Relaxed structures from a DFT study of interstitial B at the 1/2⟨110⟩ edge dislocation in Al (Fm-3m)

They can include metastable forms and reference structures, such as a clean host or a free molecule. Learned potentials proposed many of the starting structures, and made any amorphous part.

The defect in the dipole's cell (Al744B), relaxed in PBEsol with the first 496 atoms held:
745
Lattice="44.2214 0 0 0.0733 27.8419 2.4589 0 0 9.8355" pbc="T T T"
Al 5.705 1.381 0.748
Al 17.616 1.38 0.744
Al 8.663 1.494 0.717
Al 11.652 1.538 0.703
Al 14.649 1.497 0.713
Al 41.128 0.952 0.814
Al 44.054 1.094 0.795
Al 2.763 1.239 0.775
Al 20.571 1.227 0.774
Al 29.549 7.71 0.784
Al 32.38 7.662 0.786
Al 35.214 7.672 0.785
Al 38.047 7.735 0.78
Al 26.724 7.805 0.781
Al 40.875 7.838 0.775
Al 23.913 7.932 0.781
Al 43.688 7.966 0.775
Al 2.254 8.104 0.787
Al 21.132 8.079 0.795
Al 18.395 8.247 0.841
Al 4.997 8.258 0.827
Al 7.69 8.405 0.917
Al 15.707 8.394 0.939
Al 10.361 8.413 1.019
Al 13.035 8.398 1.031
Al 7.086 3.719 1.524
Al 16.238 3.718 1.517
Al 10.112 3.793 1.476
Al 13.195 3.79 1.47
Al 39.597 3.172 1.621
Al 42.499 3.298 1.605
Al 1.188 3.435 1.587
Al 22.164 3.411 1.589
Al 4.118 3.578 1.564
Al 19.221 3.568 1.561
Al 30.992 10.008 1.591
Al 33.796 9.988 1.591
Al 36.602 10.023 1.591
Al 28.193 10.083 1.593
Al 39.405 10.11 1.591
Al 25.406 10.202 1.598
Al 42.198 10.234 1.595
Al 0.751 10.38 1.605
Al 22.637 10.352 1.61
Al 3.505 10.539 1.625
Al 19.889 10.521 1.634
Al 41.995 17.297 1.618
Al 0.529 17.454 1.637
Al 3.306 17.599 1.646
Al 20.097 17.596 1.641
Al 6.101 17.719 1.649
Al 17.312 17.719 1.646
Al 8.904 17.8 1.65
Al 11.71 17.828 1.65
Al 14.514 17.8 1.649
Al 6.241 10.697 1.658
Al 17.155 10.689 1.668
Al 8.977 10.79 1.696
Al 11.7 10.8 1.716
Al 14.421 10.78 1.704
Al 11.655 6.036 2.095
Al 8.524 6.027 2.199
Al 14.783 6.018 2.173
Al 5.454 5.922 2.335
Al 17.883 5.912 2.322
Al 38.097 5.42 2.431
Al 40.967 5.527 2.42
Al 23.745 5.62 2.411
Al 43.842 5.652 2.407
Al 2.512 5.784 2.388
Al 20.845 5.761 2.386
Al 35.186 12.332 2.396
Al 37.968 12.394 2.403
Al 40.745 12.508 2.413
Al 24.095 12.63 2.425
Al 43.51 12.657 2.426
Al 2.047 12.819 2.445
Al 21.346 12.799 2.448
Al 1.468 26.739 2.443
Al 4.394 26.88 2.424
Al 19.069 26.879 2.423
Al 7.321 27.003 2.404
Al 16.133 27.007 2.401
Al 4.802 12.976 2.467
Al 18.598 12.964 2.473
Al 7.563 13.094 2.491
Al 10.326 13.146 2.512
Al 13.083 13.143 2.515
Al 15.841 13.085 2.497
Al 43.249 19.729 2.456
Al 1.818 19.867 2.466
Al 4.633 19.992 2.464
Al 18.784 19.995 2.46
Al 7.463 20.091 2.46
Al 10.297 20.148 2.455
Al 13.13 20.15 2.454
Al 15.961 20.096 2.456
Al 42.76 26.595 2.463
Al 1.297 1.166 3.244
Al 4.233 1.311 3.221
Al 19.095 1.305 3.219
Al 7.181 1.444 3.191
Al 16.135 1.446 3.186
Al 10.153 1.526 3.166
Al 13.155 1.528 3.164
Al 30.964 7.679 3.245
Al 33.797 7.66 3.245
Al 36.631 7.697 3.241
Al 28.135 7.753 3.241
Al 39.463 7.782 3.236
Al 25.316 7.866 3.239
Al 42.284 7.9 3.233
Al 0.865 8.034 3.237
Al 22.517 8.003 3.244
Al 39.321 14.789 3.223
Al 42.077 14.936 3.246
Al 42.591 1.023 3.263
Al 3.632 8.179 3.261
Al 19.757 8.16 3.271
Al 6.349 8.34 3.325
Al 17.047 8.333 3.343
Al 0.611 15.098 3.266
Al 20.027 15.244 3.281
Al 3.373 15.255 3.282
Al 6.145 15.385 3.292
Al 17.263 15.379 3.293
Al 8.927 15.467 3.3
Al 11.709 15.494 3.305
Al 14.488 15.464 3.302
Al 0.233 22.114 3.297
Al 3.112 22.243 3.283
Al 5.983 22.359 3.272
Al 8.851 22.444 3.263
Al 14.583 22.448 3.261
Al 17.453 22.364 3.269
Al 11.717 22.477 3.258
Al 9.027 8.428 3.433
Al 11.697 8.394 3.499
Al 14.37 8.41 3.452
Al 11.652 3.796 3.923
Al 2.65 3.506 4.036
Al 20.697 3.488 4.035
Al 17.735 3.647 4
Al 5.596 3.651 4.005
Al 8.59 3.769 3.958
Al 14.726 3.768 3.95
Al 32.394 9.991 4.05
Al 35.199 9.999 4.049
Al 38.005 10.061 4.05
Al 41.047 3.233 4.072
Al 43.952 3.366 4.055
Al 29.592 10.04 4.051
Al 26.798 10.138 4.054
Al 40.803 10.168 4.051
Al 24.019 10.274 4.062
Al 43.587 10.305 4.057
Al 21.261 10.434 4.079
Al 2.13 10.458 4.072
Al 4.874 10.62 4.099
Al 18.521 10.609 4.109
Al 15.787 10.747 4.146
Al 7.609 10.757 4.136
Al 40.625 17.216 4.063
Al 43.371 17.377 4.088
Al 1.915 17.529 4.102
Al 4.702 17.663 4.107
Al 18.706 17.662 4.103
Al 7.502 17.765 4.108
Al 10.307 17.821 4.109
Al 13.113 17.821 4.108
Al 15.914 17.766 4.107
Al 42.873 24.327 4.119
Al 1.567 24.467 4.101
Al 4.472 24.598 4.084
Al 18.979 24.6 4.082
Al 7.372 24.71 4.068
Al 16.072 24.715 4.065
Al 10.271 24.779 4.057
Al 13.17 24.782 4.056
Al 10.341 10.801 4.169
Al 13.059 10.794 4.173
Al 10.096 6.039 4.586
Al 13.213 6.032 4.57
Al 6.968 5.985 4.738
Al 16.353 5.978 4.715
Al 19.376 5.836 4.822
Al 3.973 5.853 4.828
Al 11.724 27.094 4.846
Al 36.663 5.38 4.894
Al 39.532 5.47 4.885
Al 25.187 5.554 4.878
Al 42.403 5.588 4.873
Al 1.063 5.718 4.858
Al 22.299 5.689 4.859
Al 36.577 12.356 4.858
Al 39.358 12.445 4.867
Al 25.473 12.552 4.875
Al 42.129 12.58 4.878
Al 0.669 12.738 4.894
Al 22.72 12.714 4.894
Al 3.424 12.899 4.914
Al 19.973 12.884 4.919
Al 6.181 13.042 4.938
Al 17.221 13.032 4.944
Al 41.868 19.656 4.902
Al 0.419 19.799 4.922
Al 3.223 19.931 4.925
Al 6.047 20.046 4.921
Al 17.374 20.05 4.917
Al 8.88 20.126 4.916
Al 14.546 20.129 4.914
Al 11.713 20.156 4.913
Al 44.226 26.667 4.911
Al 2.931 26.811 4.892
Al 5.857 26.946 4.872
Al 17.601 26.947 4.871
Al 8.787 27.05 4.854
Al 14.664 27.054 4.852
Al 8.945 13.128 4.961
Al 14.462 13.121 4.967
Al 11.705 13.151 4.976
Al 8.663 1.494 5.635
Al 11.652 1.538 5.621
Al 14.649 1.497 5.631
Al 41.128 0.952 5.732
Al 44.054 1.094 5.713
Al 2.763 1.239 5.692
Al 20.571 1.227 5.692
Al 5.705 1.381 5.666
Al 17.616 1.38 5.662
Al 29.549 7.71 5.702
Al 32.38 7.662 5.704
Al 35.214 7.672 5.702
Al 38.047 7.735 5.698
Al 26.724 7.805 5.698
Al 40.875 7.838 5.693
Al 23.913 7.932 5.698
Al 43.688 7.966 5.693
Al 2.254 8.104 5.704
Al 21.132 8.079 5.712
Al 4.997 8.258 5.745
Al 40.7 14.858 5.694
Al 43.454 15.017 5.716
Al 1.99 15.178 5.734
Al 21.405 15.164 5.73
Al 4.758 15.325 5.746
Al 18.647 15.317 5.747
Al 1.674 22.179 5.749
Al 4.548 22.304 5.736
Al 18.89 22.308 5.734
Al 7.418 22.407 5.726
Al 16.018 22.412 5.723
Al 10.284 22.468 5.719
Al 13.15 22.47 5.718
Al 18.395 8.247 5.759
Al 7.69 8.405 5.835
Al 7.536 15.433 5.756
Al 15.876 15.428 5.757
Al 10.318 15.488 5.762
Al 13.099 15.486 5.763
Al 43.008 22.048 5.767
Al 10.361 8.413 5.937
Al 13.035 8.397 5.948
Al 15.707 8.394 5.856
Al 7.086 3.719 6.442
Al 16.238 3.718 6.435
Al 10.112 3.792 6.393
Al 13.195 3.789 6.388
Al 39.597 3.172 6.539
Al 42.499 3.298 6.522
Al 1.188 3.435 6.505
Al 22.164 3.411 6.507
Al 4.118 3.578 6.481
Al 19.221 3.568 6.479
Al 30.992 10.008 6.509
Al 33.796 9.988 6.508
Al 36.602 10.023 6.508
Al 28.193 10.083 6.511
Al 39.405 10.11 6.509
Al 25.406 10.202 6.516
Al 42.198 10.234 6.512
Al 0.751 10.38 6.522
Al 22.637 10.352 6.528
Al 3.505 10.539 6.543
Al 41.995 17.297 6.536
Al 5.922 24.658 6.534
Al 17.525 24.662 6.532
Al 8.822 24.752 6.52
Al 11.72 24.79 6.514
Al 14.621 24.756 6.518
Al 19.889 10.521 6.552
Al 6.241 10.697 6.576
Al 17.155 10.689 6.586
Al 8.977 10.79 6.614
Al 11.7 10.8 6.634
Al 14.421 10.78 6.622
Al 0.529 17.454 6.555
Al 3.306 17.599 6.564
Al 20.097 17.596 6.559
Al 6.101 17.719 6.567
Al 17.312 17.719 6.564
Al 8.904 17.8 6.567
Al 11.71 17.828 6.567
Al 14.514 17.8 6.566
Al 0.112 24.398 6.568
Al 3.02 24.534 6.551
Al 11.655 6.036 7.013
Al 8.525 6.027 7.116
Al 14.782 6.018 7.09
Al 17.883 5.912 7.24
Al 38.097 5.42 7.349
Al 40.967 5.527 7.338
Al 23.745 5.62 7.328
Al 43.842 5.652 7.325
Al 2.512 5.784 7.306
Al 20.845 5.761 7.304
Al 5.454 5.922 7.253
Al 35.186 12.332 7.314
Al 37.968 12.394 7.321
Al 40.745 12.508 7.331
Al 24.095 12.63 7.343
Al 43.51 12.657 7.344
Al 4.394 26.88 7.342
Al 19.069 26.879 7.341
Al 7.321 27.003 7.321
Al 16.133 27.007 7.319
Al 10.255 27.081 7.307
Al 13.195 27.084 7.307
Al 2.047 12.819 7.362
Al 21.346 12.799 7.365
Al 4.802 12.976 7.385
Al 18.598 12.964 7.391
Al 7.563 13.094 7.408
Al 10.326 13.146 7.43
Al 13.083 13.143 7.433
Al 15.841 13.085 7.415
Al 43.249 19.729 7.374
Al 1.818 19.867 7.383
Al 4.633 19.992 7.382
Al 18.784 19.995 7.377
Al 7.463 20.091 7.377
Al 10.297 20.148 7.373
Al 13.13 20.15 7.372
Al 15.961 20.096 7.374
Al 42.76 26.595 7.38
Al 1.468 26.739 7.361
Al 4.233 1.311 8.139
Al 19.095 1.305 8.136
Al 7.181 1.444 8.108
Al 16.135 1.446 8.104
Al 10.153 1.526 8.083
Al 13.154 1.528 8.081
Al 39.321 14.789 8.141
Al 42.591 1.023 8.18
Al 1.297 1.166 8.161
Al 30.964 7.68 8.162
Al 33.797 7.66 8.162
Al 36.631 7.697 8.159
Al 28.135 7.753 8.158
Al 39.463 7.782 8.153
Al 25.316 7.866 8.156
Al 42.284 7.9 8.15
Al 0.865 8.034 8.155
Al 22.518 8.003 8.161
Al 3.632 8.179 8.178
Al 19.757 8.159 8.188
Al 6.349 8.34 8.242
Al 42.077 14.936 8.164
Al 0.611 15.098 8.184
Al 20.027 15.244 8.198
Al 3.373 15.255 8.199
Al 6.145 15.385 8.21
Al 17.263 15.379 8.211
Al 8.927 15.467 8.218
Al 11.709 15.494 8.223
Al 14.488 15.464 8.22
Al 0.233 22.114 8.215
Al 3.112 22.243 8.201
Al 5.983 22.359 8.19
Al 8.851 22.444 8.18
Al 14.583 22.448 8.178
Al 17.453 22.364 8.187
Al 11.717 22.477 8.176
Al 17.047 8.334 8.26
Al 9.026 8.428 8.35
Al 11.697 8.394 8.416
Al 14.37 8.41 8.369
Al 11.652 3.796 8.841
Al 17.735 3.647 8.917
Al 5.597 3.651 8.922
Al 8.59 3.769 8.875
Al 14.726 3.768 8.867
Al 41.047 3.233 8.989
Al 43.952 3.366 8.972
Al 2.649 3.506 8.953
Al 20.697 3.488 8.953
Al 29.592 10.04 8.968
Al 32.394 9.991 8.967
Al 35.199 9.999 8.967
Al 26.798 10.138 8.971
Al 38.005 10.061 8.967
Al 40.803 10.168 8.969
Al 24.019 10.274 8.979
Al 43.587 10.305 8.975
Al 21.261 10.434 8.996
Al 2.13 10.458 8.99
Al 4.874 10.62 9.017
Al 18.522 10.609 9.026
Al 40.625 17.216 8.98
Al 43.371 17.377 9.005
Al 1.915 17.529 9.019
Al 4.702 17.663 9.024
Al 18.706 17.662 9.021
Al 7.502 17.765 9.025
Al 10.307 17.821 9.026
Al 13.113 17.821 9.025
Al 15.914 17.766 9.024
Al 42.874 24.327 9.037
Al 1.567 24.467 9.018
Al 4.472 24.598 9.001
Al 18.979 24.6 8.999
Al 7.372 24.71 8.985
Al 16.072 24.715 8.983
Al 10.271 24.779 8.975
Al 13.17 24.782 8.974
Al 15.787 10.747 9.063
Al 7.609 10.757 9.053
Al 10.341 10.801 9.086
Al 13.059 10.794 9.09
Al 10.095 6.039 9.503
Al 13.213 6.032 9.488
Al 16.352 5.978 9.631
Al 19.376 5.836 9.739
Al 3.973 5.853 9.745
Al 6.968 5.985 9.654
Al 36.663 5.38 9.811
Al 39.532 5.47 9.802
Al 25.187 5.554 9.795
Al 42.403 5.588 9.79
Al 1.063 5.718 9.775
Al 22.299 5.689 9.777
Al 36.577 12.356 9.776
Al 39.358 12.445 9.784
Al 25.473 12.552 9.792
Al 42.129 12.58 9.795
Al 0.669 12.738 9.811
Al 22.72 12.714 9.812
Al 3.424 12.899 9.832
Al 19.973 12.884 9.837
Al 41.868 19.656 9.819
Al 0.419 19.799 9.839
Al 3.223 19.932 9.842
Al 6.047 20.046 9.838
Al 17.374 20.05 9.834
Al 8.88 20.126 9.833
Al 14.546 20.129 9.831
Al 11.713 20.156 9.83
Al 44.226 26.667 9.828
Al 2.931 26.811 9.81
Al 5.857 26.946 9.79
Al 17.601 26.948 9.788
Al 8.787 27.05 9.771
Al 11.724 27.094 9.764
Al 14.664 27.054 9.77
Al 6.181 13.042 9.855
Al 17.221 13.032 9.861
Al 8.945 13.128 9.878
Al 14.462 13.122 9.884
Al 11.705 13.151 9.893
Al 40.7 14.858 10.611
Al 43.454 15.017 10.633
Al 21.405 15.164 10.648
Al 7.418 22.407 10.643
Al 16.018 22.412 10.64
Al 10.284 22.468 10.636
Al 13.15 22.47 10.635
Al 1.99 15.178 10.651
Al 4.758 15.325 10.664
Al 18.647 15.317 10.664
Al 7.536 15.433 10.673
Al 15.876 15.428 10.674
Al 10.318 15.488 10.68
Al 13.099 15.486 10.681
Al 43.008 22.048 10.684
Al 1.674 22.179 10.666
Al 4.548 22.304 10.654
Al 18.89 22.308 10.651
Al 17.525 24.662 11.449
Al 8.822 24.751 11.437
Al 11.72 24.79 11.431
Al 14.621 24.756 11.435
Al 0.112 24.398 11.485
Al 3.02 24.534 11.468
Al 5.922 24.658 11.452
Al 10.255 27.081 12.225
Al 13.195 27.084 12.224
Al 32.344 0.725 0.845
Al 35.274 0.743 0.84
Al 29.389 0.795 0.829
Al 38.209 0.835 0.833
Al 26.447 0.929 0.812
Al 23.511 1.075 0.794
Al 31.079 17.014 1.539
Al 33.794 16.995 1.533
Al 30.901 3.044 1.636
Al 33.801 3.031 1.64
Al 27.997 3.143 1.623
Al 36.697 3.076 1.633
Al 25.085 3.269 1.606
Al 36.524 17.019 1.555
Al 28.34 17.099 1.571
Al 39.257 17.138 1.59
Al 25.609 17.273 1.606
Al 22.863 17.441 1.628
Al 32.462 19.434 2.209
Al 35.134 19.345 2.267
Al 29.784 19.362 2.301
Al 32.364 5.342 2.438
Al 29.499 5.394 2.433
Al 35.23 5.354 2.438
Al 26.627 5.493 2.424
Al 32.404 12.319 2.396
Al 29.626 12.373 2.402
Al 26.855 12.481 2.41
Al 37.797 19.426 2.356
Al 27.1 19.541 2.402
Al 40.498 19.579 2.424
Al 24.365 19.712 2.443
Al 22.003 26.731 2.442
Al 21.59 19.863 2.459
Al 30.899 26.33 2.523
Al 33.884 26.26 2.524
Al 36.885 26.346 2.521
Al 27.902 26.426 2.492
Al 39.826 26.457 2.485
Al 24.942 26.578 2.463
B 30.779 22.957 2.62
Al 22.04 1.151 3.244
Al 31.038 14.685 3.195
Al 33.792 14.659 3.189
Al 36.558 14.689 3.202
Al 28.281 14.768 3.215
Al 25.527 14.91 3.236
Al 30.865 0.735 3.289
Al 33.813 0.733 3.31
Al 36.745 0.785 3.299
Al 27.917 0.861 3.282
Al 39.671 0.892 3.282
Al 24.977 1.002 3.265
Al 22.78 15.079 3.261
Al 26.091 21.954 3.313
Al 41.561 21.979 3.321
Al 23.197 22.106 3.296
Al 20.32 22.243 3.28
Al 29.107 21.785 3.45
Al 38.604 21.849 3.389
Al 35.559 21.746 3.548
Al 32.384 21.781 3.592
Al 32.429 17.031 3.991
Al 35.155 16.997 4.001
Al 29.713 17.06 4.022
Al 37.891 17.067 4.032
Al 26.975 17.181 4.047
Al 32.347 3.025 4.098
Al 35.249 3.046 4.098
Al 29.452 3.085 4.088
Al 38.148 3.121 4.087
Al 26.542 3.201 4.075
Al 23.626 3.34 4.057
Al 24.238 17.356 4.078
Al 21.482 17.52 4.095
Al 27.7 24.157 4.149
Al 39.945 24.188 4.145
Al 24.799 24.312 4.115
Al 21.88 24.462 4.099
Al 33.994 24.002 4.219
Al 36.982 24.064 4.193
Al 30.848 24.105 4.409
Al 33.795 19.389 4.683
Al 31.117 19.464 4.699
Al 28.447 19.446 4.822
Al 36.465 19.366 4.769
Al 33.795 5.336 4.897
Al 28.065 5.436 4.887
Al 30.932 5.358 4.896
Al 31.015 12.34 4.857
Al 33.795 12.32 4.854
Al 28.238 12.421 4.864
Al 39.143 19.498 4.854
Al 25.74 19.635 4.884
Al 22.983 19.789 4.914
Al 20.19 19.931 4.918
Al 26.415 26.507 4.933
Al 41.296 26.526 4.932
Al 23.471 26.654 4.912
Al 20.534 26.807 4.893
Al 32.433 26.278 4.987
Al 35.395 26.305 4.978
Al 29.363 26.354 4.953
Al 38.358 26.396 4.964
Al 32.416 14.664 5.645
Al 29.395 0.786 5.742
Al 26.454 0.922 5.734
Al 23.513 1.074 5.714
Al 29.659 14.713 5.663
Al 35.174 14.667 5.653
Al 37.94 14.731 5.671
Al 26.901 14.831 5.685
Al 24.153 14.994 5.709
Al 21.758 22.176 5.745
Al 32.329 0.713 5.756
Al 35.277 0.746 5.768
Al 38.206 0.832 5.75
Al 27.576 21.875 5.793
Al 40.095 21.912 5.804
Al 24.644 22.034 5.763
Al 37.089 21.788 5.923
Al 33.964 21.756 6.037
Al 30.848 21.79 6.133
Al 33.792 17.005 6.448
Al 27.999 3.136 6.539
Al 25.087 3.267 6.525
Al 31.076 17.027 6.456
Al 36.522 17.021 6.476
Al 28.341 17.102 6.492
Al 39.257 17.137 6.508
Al 25.61 17.273 6.523
Al 22.864 17.441 6.547
Al 20.43 24.533 6.55
Al 30.9 3.047 6.551
Al 33.795 3.023 6.556
Al 36.698 3.076 6.553
Al 29.203 24.058 6.62
Al 38.47 24.121 6.625
Al 26.269 24.234 6.59
Al 41.414 24.258 6.589
Al 23.34 24.389 6.566
Al 32.471 24.008 6.719
Al 35.473 24.022 6.661
Al 32.456 19.426 7.135
Al 29.788 19.4 7.22
Al 35.127 19.374 7.17
Al 26.628 5.492 7.341
Al 32.404 12.323 7.312
Al 29.625 12.374 7.319
Al 26.854 12.48 7.329
Al 37.799 19.42 7.273
Al 27.102 19.549 7.319
Al 40.499 19.578 7.343
Al 32.364 5.342 7.355
Al 29.499 5.392 7.351
Al 35.228 5.352 7.355
Al 24.367 19.715 7.363
Al 21.588 19.861 7.375
Al 30.881 26.28 7.403
Al 36.876 26.34 7.43
Al 27.898 26.422 7.407
Al 39.83 26.459 7.406
Al 24.945 26.576 7.38
Al 22.001 26.731 7.361
Al 33.913 26.284 7.458
Al 31.037 14.677 8.107
Al 33.797 14.653 8.103
Al 36.558 14.69 8.121
Al 28.278 14.763 8.132
Al 30.865 0.739 8.206
Al 33.792 0.704 8.218
Al 27.93 0.845 8.194
Al 36.742 0.783 8.218
Al 39.669 0.891 8.199
Al 24.984 0.997 8.181
Al 22.042 1.151 8.162
Al 25.526 14.909 8.155
Al 22.779 15.079 8.179
Al 26.096 21.964 8.243
Al 41.56 21.98 8.238
Al 23.193 22.107 8.21
Al 20.322 22.244 8.197
Al 29.021 21.814 8.29
Al 38.61 21.845 8.307
Al 35.526 21.764 8.451
Al 32.427 21.775 8.586
Al 29.707 17.037 8.93
Al 32.441 16.985 8.902
Al 35.157 17.001 8.918
Al 32.348 3.021 9.013
Al 35.243 3.04 9.013
Al 29.451 3.08 9.003
Al 38.148 3.122 9.004
Al 26.546 3.2 8.99
Al 23.626 3.34 8.974
Al 37.89 17.07 8.95
Al 26.977 17.187 8.968
Al 24.239 17.359 8.994
Al 21.482 17.52 9.013
Al 30.77 24.002 9.004
Al 24.796 24.316 9.035
Al 21.882 24.463 9.017
Al 36.984 24.064 9.098
Al 27.742 24.16 9.068
Al 39.947 24.188 9.064
Al 33.979 24.009 9.152
Al 31.144 19.342 9.616
Al 33.801 19.384 9.595
Al 36.463 19.376 9.681
Al 28.462 19.459 9.731
Al 33.796 5.34 9.814
Al 28.065 5.438 9.805
Al 30.932 5.355 9.813
Al 31.014 12.339 9.774
Al 33.795 12.317 9.772
Al 28.239 12.42 9.782
Al 39.143 19.499 9.773
Al 25.746 19.635 9.806
Al 22.983 19.789 9.829
Al 20.191 19.931 9.837
Al 23.471 26.657 9.83
Al 20.535 26.807 9.81
Al 32.358 26.24 9.886
Al 29.412 26.338 9.873
Al 35.398 26.3 9.913
Al 38.357 26.397 9.876
Al 26.422 26.496 9.857
Al 41.296 26.526 9.852
Al 29.659 14.713 10.579
Al 32.417 14.653 10.564
Al 35.176 14.665 10.571
Al 37.942 14.731 10.589
Al 26.9 14.828 10.602
Al 24.153 14.994 10.625
Al 30.545 21.718 10.717
Al 27.554 21.873 10.731
Al 40.095 21.913 10.725
Al 24.639 22.035 10.68
Al 21.758 22.176 10.663
Al 37.089 21.795 10.826
Al 34.049 21.732 10.985
Al 32.457 23.992 11.523
Al 29.19 24.12 11.518
Al 38.465 24.122 11.54
Al 26.257 24.233 11.505
Al 41.415 24.259 11.507
Al 23.34 24.39 11.484
Al 20.428 24.533 11.466
Al 35.503 24.03 11.594
